Relaxed point defects in Y4C7 (P21/c)

Each is one defect in a periodic cell, named by the atoms that it adds and removes. Nearby atoms may have rearranged, and its site needn't be the most stable one. Unless it was free, the lattice is the bulk crystal's, which may come from another functional.

One interstitial C atom (C57Y32), relaxed in r2SCAN with the lattice free:
89
Lattice="-7.4337 -0.0268 0.011 -0.0456 -12.6403 0.0194 -2.2151 -25.3088 13.6803" pbc="T T T"
Y -1.034 -9.643 0.14
Y -4.746 -9.654 0.151
C -6.611 -7.718 0.706
C -2.909 -7.703 0.671
C -4.6 -1.486 0.696
C -0.879 -1.48 0.695
Y -6.583 -12.475 1.516
Y -2.876 -12.463 1.509
Y -4.444 -5.851 1.617
Y -0.74 -5.84 1.575
C -2.48 -7.658 1.925
C -6.19 -7.663 1.957
C -6.366 -4.202 2.052
C -2.647 -4.176 2.078
C -4.765 -10.851 2.431
C -1.054 -10.863 2.436
Y -4.703 -15.14 2.9
Y -0.981 -15.128 2.897
C -1.984 -7.395 3.122
C -5.721 -7.418 3.173
C -6.823 -17.05 3.326
C -3.152 -17.049 3.339
C -1.718 -10.728 3.547
C -5.445 -10.762 3.553
C -6.528 -13.731 3.73
C -2.811 -13.708 3.728
Y -3.859 -8.873 3.913
Y -7.573 -8.843 4.005
C -3.82 -17.151 4.453
C -7.419 -17.1 4.485
C -5.932 -10.578 4.785
C -2.183 -10.499 4.789
C -6.076 -13.998 4.946
C -2.371 -13.996 4.943
Y -7.863 -12.233 5.237
Y -1.836 -18.636 5.28
Y -4.124 -12.192 5.259
Y -5.721 -18.76 5.387
C -3.511 -20.008 5.969
C -7.69 -20.503 6.201
C -5.659 -14.07 6.194
C -1.95 -14.084 6.188
C -4.376 -20.878 6.368
Y -7.543 -15.988 6.777
Y -3.825 -16.017 6.759
Y -2.13 -22.047 6.991
Y -6.078 -22.213 7.112
C -5.698 -17.564 7.549
C -1.957 -17.466 7.536
C -7.881 -24.012 7.558
C -4.076 -23.99 7.55
Y -7.671 -19.205 8.322
Y -3.959 -19.157 8.361
Y -5.609 -25.848 8.491
Y -1.924 -25.841 8.483
C -7.397 -24.06 8.791
C -3.645 -24.025 8.797
C -7.529 -27.497 8.971
C -3.83 -27.494 8.961
C -2.174 -20.801 9.224
C -5.896 -20.822 9.266
Y -2.089 -29.158 9.74
Y -5.818 -29.18 9.759
C -6.877 -24.263 9.985
C -3.172 -24.26 10.008
C -7.989 -27.243 10.206
C -4.28 -27.243 10.201
C -6.547 -20.93 10.391
C -2.816 -20.919 10.356
C -7.652 -30.606 10.583
C -3.926 -30.602 10.551
Y -4.991 -22.843 10.844
Y -8.712 -22.865 10.851
C -8.664 -27.094 11.313
C -4.948 -27.098 11.311
C -3.3 -33.799 11.62
C -7.036 -33.813 11.652
C -7.187 -30.336 11.793
C -3.47 -30.322 11.761
Y -8.943 -32.155 12.098
Y -5.226 -32.138 12.096
Y -6.822 -25.519 12.244
Y -3.108 -25.501 12.236
C -8.816 -36.491 13.044
C -5.089 -36.48 13.043
C -6.744 -30.247 13.033
C -3.047 -30.246 13.009
Y -8.659 -28.328 13.579
Y -4.94 -28.316 13.593
